Relaxed structures from a DFT study of the aqueous oxidation of the Si-Ge bond of Si(GeH3)(OH)2-GeH3 (a cluster model of SiGe) by H2SO5; 3 further explicit waters, its parts already together, one-step oxidation

They can include metastable forms and fragments. Learned potentials proposed many of the starting structures.

The reactants' complex (2 Ge, 16 H, 10 O, 1 S and 1 Si atoms, singlet), relaxed in B3LYP-D4 in a continuum of water:
30
pbc="F F F"
O -0.658 1.055 0.921
Si -0.098 1.518 -0.578
O 1.031 0.418 -1.121
Ge 1.081 3.594 -0.443
Ge -2.034 1.476 -1.987
O 3.103 -0.457 0.33
O 2.295 -1.536 0.829
S 1.88 -1.29 2.417
O 0.905 -2.371 2.539
O 1.314 0.049 2.491
O 3.079 -1.463 3.202
O -2.616 -0.788 1.17
O -0.025 -2.044 -1.636
O -1.017 -2.662 0.712
H 0.017 0.729 1.565
H 0.692 -0.481 -1.368
H 1.588 4.028 -1.833
H 2.297 3.464 0.5
H 0.161 4.704 0.103
H -2.53 0.022 -2.149
H -1.709 2.035 -3.387
H -3.18 2.314 -1.383
H 2.427 0.008 -0.242
H -0.292 -2.566 1.396
H -1.991 -0.022 1.084
H -3.261 -0.682 0.451
H -0.732 -1.989 -2.3
H 0.611 -2.69 -1.985
H -0.612 -2.466 -0.195
H -1.728 -1.906 0.899

The products' complex (2 Ge, 16 H, 10 O, 1 S and 1 Si atoms, singlet), relaxed in B3LYP-D4 in a continuum of water:
30
pbc="F F F"
O -1.29 1.467 0.88
Si 0.281 1.721 0.369
O 1.366 1.153 1.45
Ge 0.682 4.04 0.019
Ge -0.569 0.783 -2.574
O 0.392 0.81 -0.994
O 2.41 -0.879 -1.041
S 2.086 -2.12 -0.102
O 1.726 -1.545 1.209
O 3.32 -2.875 -0.08
O 0.964 -2.836 -0.705
O -2.212 -0.989 1.141
O -1.718 -2.387 -0.912
O -0.498 -1.987 2.731
H -1.638 2.013 1.604
H 1.536 0.18 1.471
H 2.119 4.261 -0.492
H 0.496 4.831 1.328
H -0.304 4.591 -1.029
H 0.028 -0.416 -3.312
H -0.29 2.131 -3.248
H -2.035 0.596 -2.174
H 1.639 -0.23 -1.063
H 0.332 -1.935 2.198
H -2.051 -1.507 0.256
H -1.907 -0.04 1.007
H -1.929 -1.985 -1.769
H -0.738 -2.502 -0.898
H -1.558 -1.41 1.826
H -0.641 -2.931 2.904
